Relaxed structures: Pna21 CdP2(100) on Pnma Ca2Si(001)

4 cells of CdP2(100) on 3 of Ca2Si(001), with [01-1] along [100]; the film is strained by +2.4% and −4.3% in the plane and +1.0% along its normal. The learned potential PET-MAD placed the film on the substrate, for up to three pairs of terminations. DFT then relaxed up to 6 Å on each side of the interface, with the rest of the substrate held and the rest of the film rigid, and the same atoms of each slab alone.

The interface (60 Ca, 32 Cd, 64 P and 30 Si atoms), relaxed in r2SCAN+rVV10:
186
Lattice="0 7.5898 0 -14.427 0 0 0 0 53.76" pbc="T T F"
Ca -10.821 3.542 6.696
Ca -6.012 3.542 6.696
Ca -1.203 3.542 6.696
Si -13.227 1.941 7.325
Si -8.418 1.941 7.325
Si -3.609 1.941 7.325
Ca -13.233 6.577 7.341
Ca -8.424 6.577 7.341
Ca -3.615 6.577 7.341
Ca -10.822 1.074 8.814
Ca -6.013 1.074 8.814
Ca -1.204 1.074 8.814
Si -10.828 5.679 8.969
Si -6.019 5.679 8.969
Si -1.21 5.679 8.969
Ca -13.226 3.678 9.719
Ca -8.417 3.678 9.719
Ca -3.608 3.678 9.719
Ca -13.221 7.482 10.988
Ca -8.412 7.482 10.988
Ca -3.603 7.482 10.988
Si -10.82 1.921 11.66
Si -6.011 1.921 11.66
Si -1.202 1.921 11.66
Ca -10.82 4.967 11.92
Ca -6.011 4.967 11.92
Ca -1.202 4.967 11.92
Ca -13.225 2.623 13.273
Ca -8.416 2.623 13.273
Ca -3.607 2.623 13.273
Si -13.225 5.669 13.533
Si -8.416 5.669 13.533
Si -3.607 5.669 13.533
Ca -10.82 0.145 14.203
Ca -6.011 0.145 14.203
Ca -1.202 0.145 14.203
Ca -10.82 3.94 15.489
Ca -6.011 3.94 15.489
Ca -1.202 3.94 15.489
Si -13.225 1.874 16.159
Si -8.416 1.874 16.159
Si -3.607 1.874 16.159
Ca -13.225 6.418 16.419
Ca -8.416 6.418 16.419
Ca -3.607 6.418 16.419
Ca -10.82 1.172 17.772
Ca -6.011 1.172 17.772
Ca -1.202 1.172 17.772
Si -10.82 5.716 18.032
Si -6.011 5.716 18.032
Si -1.202 5.716 18.032
Ca -13.225 3.65 18.702
Ca -8.416 3.65 18.702
Ca -3.607 3.65 18.702
Ca -13.225 7.444 19.988
Ca -8.416 7.444 19.988
Ca -3.607 7.444 19.988
Si -10.82 1.921 20.658
Si -6.011 1.921 20.658
Si -1.202 1.921 20.658
Ca -10.82 4.967 20.918
Ca -6.011 4.967 20.918
Ca -1.202 4.967 20.918
Ca -13.225 2.623 22.271
Ca -8.416 2.623 22.271
Ca -3.607 2.623 22.271
Si -13.225 5.669 22.531
Si -8.416 5.669 22.531
Si -3.607 5.669 22.531
Ca -10.819 0.167 23.117
Ca -6.101 0.106 23.25
Ca -1.114 0.101 23.279
Ca -10.825 3.921 24.406
Ca -6.02 3.856 24.503
Ca -1.171 3.861 24.507
Si -8.395 1.827 25.039
Si -13.22 1.857 25.073
Ca -13.185 6.474 25.381
Ca -8.44 6.472 25.357
Ca -3.616 6.582 25.469
Si -3.605 1.993 25.575
Ca -10.806 1.012 26.626
Si -6.081 5.631 26.735
Si -1.151 5.678 26.701
Si -10.783 5.673 26.986
Ca -6.239 1.092 27.079
Ca -0.978 1.118 27.1
Ca -8.621 3.706 27.366
Ca -12.937 3.708 27.492
Ca -3.61 4.199 27.802
Cd -3.638 1.277 29.074
Cd -7.006 5.756 29.1
Cd -0.229 5.754 29.062
P -10.853 6.693 29.127
Cd -10.754 2.244 29.251
P -7.244 2.692 29.562
P -0.055 2.725 29.552
P -3.607 6.387 29.656
P -12.584 6.205 30.495
P -9.106 6.309 30.468
P -5.416 2.465 30.648
P -1.834 2.281 30.705
P -12.732 2.622 30.813
P -1.851 6.284 30.911
P -8.886 2.363 30.958
P -5.337 6.1 30.965
P -8.73 0.404 31.875
P -12.326 4.516 31.866
P -1.411 0.546 31.981
P -5.032 4.21 31.965
Cd -13.244 0.522 32.2
Cd -9.746 4.474 32.233
Cd -6.18 0.538 32.297
Cd -2.509 4.238 32.298
Cd -9.753 0.541 34.211
Cd -2.539 0.541 34.211
Cd -13.36 4.336 34.211
Cd -6.146 4.336 34.211
P -12.298 0.528 34.576
P -5.084 0.528 34.576
P -8.691 4.323 34.576
P -1.478 4.323 34.576
P -12.666 2.336 35.71
P -5.453 2.336 35.71
P -9.06 6.131 35.71
P -1.846 6.131 35.71
P -9.149 2.518 35.764
P -1.936 2.518 35.764
P -12.756 6.313 35.764
P -5.542 6.313 35.764
P -10.917 2.846 36.942
P -3.704 2.846 36.942
P -7.31 6.641 36.942
P -0.097 6.641 36.942
Cd -7.299 1.627 37.337
Cd -0.086 1.627 37.337
Cd -10.906 5.422 37.337
Cd -3.692 5.422 37.337
Cd -10.913 1.635 39.174
Cd -3.699 1.635 39.174
Cd -7.306 5.43 39.174
Cd -0.092 5.43 39.174
P -7.316 2.852 39.565
P -0.102 2.852 39.565
P -10.922 6.647 39.565
P -3.709 6.647 39.565
P -12.762 2.522 40.742
P -5.548 2.522 40.742
P -9.155 6.317 40.742
P -1.942 6.317 40.742
P -9.063 2.337 40.799
P -1.849 2.337 40.799
P -12.67 6.132 40.799
P -5.456 6.132 40.799
P -8.688 0.531 41.93
P -1.474 0.531 41.93
P -12.295 4.326 41.93
P -5.081 4.326 41.93
Cd -13.358 0.548 42.294
Cd -6.145 0.548 42.294
Cd -9.751 4.343 42.294
Cd -2.538 4.343 42.294
Cd -9.763 0.548 44.206
Cd -2.55 0.548 44.206
Cd -13.37 4.343 44.206
Cd -6.157 4.343 44.206
P -12.294 0.556 44.572
P -5.08 0.556 44.572
P -8.687 4.351 44.572
P -1.474 4.351 44.572
P -12.608 2.379 45.716
P -5.394 2.379 45.716
P -9.24 2.56 45.749
P -2.026 2.56 45.749
P -9.001 6.173 45.716
P -1.788 6.173 45.716
P -12.846 6.355 45.749
P -5.633 6.355 45.749
Cd -7.383 1.375 46.902
Cd -0.169 1.375 46.902
Cd -10.989 5.17 46.902
Cd -3.776 5.17 46.902
P -10.915 2.639 47.114
P -3.702 2.639 47.114
P -7.309 6.434 47.114
P -0.095 6.434 47.114

The strained slab of Pna21 CdP2(100) alone (32 Cd and 64 P atoms), relaxed in r2SCAN+rVV10:
96
Lattice="0 7.5898 0 -14.427 0 0 0 0 32" pbc="T T F"
P -7.227 2.651 7.111
P -0.014 2.651 7.111
P -10.834 6.446 7.111
P -3.621 6.446 7.11
Cd -10.918 1.379 7.325
Cd -3.704 1.379 7.325
Cd -7.311 5.174 7.326
Cd -0.098 5.173 7.325
P -8.931 2.402 8.505
P -1.717 2.403 8.505
P -12.765 2.577 8.483
P -5.551 2.578 8.484
P -12.538 6.197 8.506
P -5.324 6.198 8.506
P -9.159 6.372 8.483
P -1.945 6.372 8.483
P -8.647 0.584 9.671
P -1.433 0.585 9.671
P -12.254 4.379 9.671
P -5.04 4.38 9.671
Cd -13.316 0.577 10.029
Cd -6.102 0.577 10.029
Cd -9.709 4.372 10.029
Cd -2.495 4.372 10.029
Cd -9.7 0.57 11.96
Cd -2.487 0.57 11.96
Cd -13.307 4.364 11.96
Cd -6.093 4.364 11.96
P -12.245 0.556 12.324
P -5.032 0.556 12.324
P -8.638 4.351 12.324
P -1.425 4.351 12.324
P -12.614 2.364 13.458
P -5.4 2.364 13.458
P -9.096 2.546 13.512
P -1.883 2.546 13.512
P -9.007 6.159 13.458
P -1.794 6.159 13.458
P -12.703 6.341 13.512
P -5.489 6.341 13.512
P -10.864 2.874 14.69
P -3.651 2.874 14.69
P -7.258 6.669 14.69
P -0.044 6.669 14.69
Cd -7.246 1.655 15.086
Cd -0.033 1.655 15.086
Cd -10.853 5.45 15.086
Cd -3.64 5.45 15.086
Cd -10.86 1.663 16.923
Cd -3.647 1.663 16.923
Cd -7.253 5.458 16.923
Cd -0.04 5.458 16.923
P -7.263 2.881 17.314
P -0.049 2.881 17.314
P -10.87 6.675 17.314
P -3.656 6.675 17.314
P -9.01 2.366 18.547
P -1.797 2.366 18.547
P -12.709 2.551 18.491
P -5.496 2.551 18.491
P -12.617 6.16 18.547
P -5.403 6.16 18.547
P -9.102 6.346 18.491
P -1.889 6.346 18.491
P -8.635 0.559 19.679
P -1.422 0.559 19.679
P -12.242 4.354 19.679
P -5.028 4.354 19.679
Cd -13.305 0.577 20.043
Cd -6.092 0.577 20.043
Cd -9.699 4.372 20.043
Cd -2.485 4.372 20.043
Cd -9.711 0.577 21.955
Cd -2.497 0.577 21.955
Cd -13.318 4.372 21.955
Cd -6.104 4.372 21.955
P -12.241 0.584 22.32
P -5.028 0.584 22.32
P -8.635 4.379 22.32
P -1.421 4.379 22.32
P -12.555 2.407 23.464
P -5.342 2.407 23.464
P -9.187 2.588 23.497
P -1.973 2.588 23.497
P -8.948 6.202 23.464
P -1.735 6.202 23.464
P -12.794 6.383 23.497
P -5.58 6.383 23.497
Cd -7.33 1.403 24.651
Cd -0.117 1.403 24.651
Cd -10.937 5.198 24.651
Cd -3.723 5.198 24.651
P -10.863 2.667 24.862
P -3.649 2.667 24.862
P -7.256 6.462 24.862
P -0.042 6.462 24.862
